Relaxed surfaces of Rb2VSe3 (C2/m)

Miller indices refer to the conventional cell with roughly a = 13.6 Å, b = 7.2 Å, c = 9.9 Å, beta = 124.7°. A slab's termination, or an adsorbate's site, needn't be the most stable one. Unless it was free, the lattice is the bulk crystal's, which may come from another functional.

A (11-1) slab (8 Rb, 12 Se and 4 V atoms), relaxed in r2SCAN+rVV10:
24
Lattice="7.681 0 0 -0.6153 8.9357 0 0 0 26.1021" pbc="T T F"
Rb 6.101 5.663 8.297
Se 3.455 3.543 8.471
Se 1.826 6.972 8.627
Rb 1.115 1.147 8.962
Se 5.171 8.546 9.735
V 2.29 4.962 9.784
V 3.204 7.644 10.45
Se 0.353 4.035 10.61
Rb 5.159 2.453 11.491
Se 3.671 5.623 11.591
Se 2.677 0.095 11.854
Rb 7.065 6.889 12.39
Rb 1.754 3.013 13.712
Se 6.757 0.871 14.248
Se 5.148 4.278 14.511
Rb 3.659 7.449 14.611
Se 0.785 5.867 15.492
V 5.615 2.257 15.652
V 6.528 4.94 16.318
Se 3.647 1.356 16.367
Rb 0.023 8.755 17.14
Se 6.993 2.93 17.475
Se 5.364 6.358 17.631
Rb 2.717 4.238 17.805

A (010) slab (24 Rb, 36 Se and 12 V atoms), relaxed in r2SCAN+rVV10:
72
Lattice="11.3917 0 0 3.7145 19.36 0 0 0 26.7955" pbc="T T F"
Se 6.619 4.848 7.986
Se 8.476 14.528 7.986
V 5.248 4.284 9.809
V 7.994 5.402 9.81
V 7.105 13.964 9.809
V 9.851 15.082 9.81
Rb 7.984 1.256 9.94
Se 4.752 2.05 9.868
Se 9.868 4.09 9.872
Se 3.373 5.595 9.88
Se 8.49 7.635 9.877
Rb 5.259 8.428 9.926
Rb 9.841 10.936 9.94
Se 6.61 11.73 9.868
Se 11.725 13.77 9.872
Se 5.231 15.275 9.88
Se 10.347 17.315 9.877
Rb 7.116 18.108 9.926
Rb 1.503 2.762 9.959
Rb 11.739 6.922 9.959
Rb 3.36 12.442 9.959
Rb 13.596 16.602 9.959
Se 11.382 0.004 11.487
Se 13.239 9.684 11.487
Se 6.623 4.839 11.664
Se 8.48 14.519 11.664
V 1.293 0.562 13.396
Se 8.171 0.672 13.405
Rb 5.098 2.205 13.396
Se 1.684 2.798 13.398
Rb 9.708 3.779 13.396
Rb 3.529 5.905 13.4
Se 11.553 6.886 13.398
Rb 8.139 7.479 13.4
Se 5.066 9.012 13.391
V 11.944 9.122 13.399
V 3.15 10.242 13.396
Se 10.028 10.352 13.405
Rb 6.955 11.885 13.396
Se 3.541 12.478 13.398
Rb 11.565 13.459 13.396
Rb 5.386 15.585 13.4
Se 13.41 16.566 13.398
Rb 9.996 17.159 13.4
Se 6.923 18.692 13.391
V 13.801 18.802 13.399
Se 6.614 4.845 15.132
Se 8.471 14.525 15.132
Se 11.389 0 15.309
Se 13.246 9.68 15.309
Rb 1.498 2.762 16.837
Rb 11.734 6.922 16.837
Rb 3.355 12.442 16.837
Rb 13.591 16.602 16.837
Rb 7.978 1.256 16.869
Se 4.747 2.049 16.919
Se 9.863 4.089 16.916
Se 3.369 5.594 16.924
Se 8.484 7.634 16.928
Rb 5.253 8.428 16.856
Rb 9.835 10.937 16.869
Se 6.604 11.729 16.919
Se 11.721 13.769 16.916
Se 5.226 15.274 16.924
Se 10.341 17.314 16.928
Rb 7.11 18.108 16.856
V 5.242 4.282 16.986
V 7.989 5.4 16.986
V 7.1 13.962 16.986
V 9.846 15.08 16.986
Se 6.618 4.836 18.81
Se 8.475 14.516 18.81

A (20-1) slab (16 Rb, 24 Se and 8 V atoms), relaxed in r2SCAN+rVV10:
48
Lattice="8.9568 0 0 3.1959 13.1514 0 0 0 28.1481" pbc="T T F"
Se 4.089 5.704 8.203
Se 10.166 12.279 8.203
Rb 5.782 2.526 8.262
Rb 2.902 9.102 8.262
Se 2.816 1.229 9.44
Rb 1.132 4.41 9.358
Se 8.892 7.804 9.44
Rb 7.208 10.985 9.358
V 4.769 6.001 10.345
V 10.845 12.577 10.345
Se 8.211 1.702 10.732
Se 6.822 4.868 10.731
Se 5.331 8.277 10.732
Se 3.942 11.444 10.731
V 1.315 0.572 11.012
V 7.391 7.148 11.012
Se 3.234 5.328 11.893
Se 9.31 11.904 11.893
Rb 4.954 2.163 12.037
Rb 11.03 8.739 12.037
Se 2.026 0.883 13.159
Se 8.102 7.458 13.159
Rb 9.27 4.052 13.514
Rb 6.39 10.628 13.514
Rb 5.235 6.205 14.635
Rb 11.312 12.781 14.635
Se 6.403 2.799 14.99
Se 3.523 9.375 14.99
Rb 3.475 1.519 16.111
Rb 9.552 8.095 16.111
Se 2.315 4.929 16.255
Se 8.391 11.505 16.255
V 7.115 3.11 17.136
V 4.234 9.685 17.136
Se 9.175 1.98 17.416
Se 7.683 5.389 17.417
Se 6.294 8.556 17.416
Se 4.803 11.965 17.417
V 9.736 4.256 17.803
V 6.856 10.832 17.803
Se 5.614 2.453 18.708
Se 2.733 9.029 18.708
Rb 4.417 5.848 18.79
Rb 10.493 12.423 18.79
Rb 2.647 1.156 19.886
Se 1.46 4.554 19.945
Rb 8.723 7.732 19.886
Se 7.536 11.129 19.945

A (110) slab (16 Rb, 24 Se and 8 V atoms), relaxed in r2SCAN+rVV10:
48
Lattice="8.9568 0 0 4.2512 14.6341 0 0 0 26.9308" pbc="T T F"
Rb 3.961 0.732 8.096
Rb 10.565 8.049 8.096
Se 7.107 1.944 8.365
Se 4.754 9.262 8.364
Se 7.441 6.546 8.933
Se 5.089 13.863 8.933
V 7.682 0.14 9.596
V 5.329 7.457 9.596
Rb 9.613 3.877 9.702
Se 3.684 5.867 9.666
Rb 7.26 11.194 9.702
Se 10.288 13.184 9.666
V 1.265 0.012 11.133
Se 2.827 1.686 11.127
V 7.869 7.329 11.132
Se 9.431 9.003 11.127
Rb 5.776 3.677 11.338
Rb 3.423 10.994 11.338
Se 8.138 0.917 11.801
Se 5.785 8.235 11.801
Se 8.475 5.582 12.483
Se 6.122 12.899 12.483
Rb 2.67 7.023 12.886
Rb 9.274 14.34 12.886
Rb 1.054 2.895 14.045
Rb 7.658 10.212 14.045
Se 4.206 4.336 14.448
Se 10.81 11.653 14.448
Se 6.895 1.684 15.13
Se 4.542 9 15.13
Rb 6.905 6.24 15.593
Rb 4.552 13.558 15.593
Se 3.249 0.915 15.804
V 4.811 2.589 15.798
Se 9.853 8.232 15.804
V 11.415 9.906 15.798
Rb 3.067 6.041 17.229
Rb 9.671 13.358 17.229
V 7.351 2.461 17.335
Se 8.997 4.051 17.265
V 4.998 9.777 17.335
Se 6.644 11.368 17.265
Se 5.239 3.372 17.998
Se 11.843 10.689 17.998
Se 7.927 0.656 18.566
Se 5.574 7.973 18.566
Rb 2.116 1.868 18.835
Rb 8.72 9.186 18.835

A (001) slab (16 Rb, 24 Se and 8 V atoms), relaxed in r2SCAN+rVV10:
48
Lattice="7.681 0 0 0.9814 12.6989 0 0 0 30.4579" pbc="T T F"
Se 0.757 0.402 7.934
Se 5.088 6.752 7.934
Rb 6.866 3.635 8.201
Rb 3.516 9.984 8.201
Se 1.936 5.104 9.282
Se 6.268 11.454 9.282
Rb 3.327 1.774 9.845
V 3.909 6.136 9.76
Rb 7.658 8.123 9.845
V 8.241 12.485 9.76
Se 6.872 1.677 11.144
Se 5.239 4.735 11.144
Se 3.522 8.027 11.144
Se 1.889 11.085 11.144
V 0.483 0.258 12.529
V 4.815 6.607 12.529
Rb 1.001 4.589 12.623
Rb 5.333 10.938 12.623
Se 2.449 1.287 13.065
Se 6.78 7.637 13.065
Rb 5.288 2.8 14.081
Rb 1.938 9.15 14.081
Se 3.631 5.988 14.368
Se 7.962 12.338 14.368
Se 7.766 4.1 16.09
Se 4.416 10.449 16.09
Rb 1.778 0.939 16.377
Rb 6.109 7.288 16.377
Se 4.617 2.451 17.393
Se 1.267 8.801 17.393
Rb 2.715 5.499 17.835
Rb 7.046 11.849 17.835
V 6.582 3.481 17.929
V 3.232 9.83 17.929
Se 0.194 2.061 19.314
Se 6.158 5.353 19.314
Se 4.525 8.411 19.314
Se 2.808 11.702 19.314
Rb 3.739 1.965 20.613
Rb 8.07 8.314 20.613
V 7.487 3.953 20.698
V 4.138 10.302 20.698
Se 1.779 4.984 21.176
Se 6.111 11.333 21.176
Rb 0.2 0.104 22.257
Rb 4.531 6.453 22.257
Se 6.309 3.337 22.524
Se 2.959 9.686 22.524

A (11-2) slab (24 Rb, 36 Se and 12 V atoms), relaxed in r2SCAN+rVV10:
72
Lattice="13.5341 0 0 4.5132 14.6946 0 0 0 29.3361" pbc="T T F"
Se 7.756 1.897 8.044
Se 10.013 9.244 8.044
Rb 6.552 5.053 8.658
Rb 8.809 12.4 8.658
Se 4.311 1.315 9.579
Se 6.568 8.662 9.579
V 6.659 1.015 9.791
V 8.916 8.362 9.791
Rb 10.246 2.988 10.138
Rb 12.502 10.335 10.138
Se 9.422 6.161 10.169
Se 11.679 13.508 10.169
Rb 1.376 0.813 11.203
Rb 3.633 8.16 11.203
Se 4.402 4.774 11.275
Se 6.658 12.121 11.275
V 4.864 2.552 11.534
V 7.121 9.899 11.534
Se 7.203 2.265 11.741
Se 9.46 9.612 11.741
Se 13.222 3.77 11.879
Se 15.478 11.117 11.879
Rb 11.766 6.854 12.598
Rb 14.022 14.201 12.598
Rb 7.397 5.805 12.99
Rb 9.654 13.152 12.99
Se 3.868 1.65 13.388
Se 6.125 8.997 13.388
V 12.249 2.791 13.676
Se 9.913 3.172 13.66
V 14.506 10.138 13.676
Se 12.169 10.52 13.66
Se 12.699 0.55 13.781
Se 14.956 7.897 13.781
Rb 2.462 4.682 14.084
Rb 4.718 12.029 14.084
Rb 6.842 2.354 15.252
Rb 9.099 9.701 15.252
Se 10.139 6.486 15.555
Se 12.396 13.833 15.555
Se 12.925 3.863 15.676
V 10.589 4.245 15.66
Se 15.182 11.211 15.676
V 12.845 11.592 15.66
Se 5.436 5.386 15.948
Se 7.692 12.733 15.948
Rb 1.907 1.231 16.346
Rb 4.163 8.578 16.346
Rb 11.072 0.182 16.738
Rb 13.329 7.529 16.738
Se 9.616 3.266 17.457
Se 11.873 10.613 17.457
Se 2.101 4.771 17.595
Se 4.357 12.118 17.595
V 4.44 4.484 17.802
V 6.696 11.831 17.802
Se 4.902 2.262 18.061
Rb 7.928 6.223 18.133
Se 7.159 9.609 18.061
Rb 10.184 13.57 18.133
Se 13.416 0.875 19.167
Rb 12.592 4.048 19.198
Se 15.672 8.222 19.167
Rb 14.849 11.395 19.198
V 2.645 6.021 19.545
V 4.901 13.368 19.546
Se 4.993 5.721 19.757
Se 7.249 13.068 19.757
Rb 2.752 1.983 20.678
Rb 5.009 9.33 20.678
Se 15.082 5.139 21.292
Se 17.339 12.486 21.292
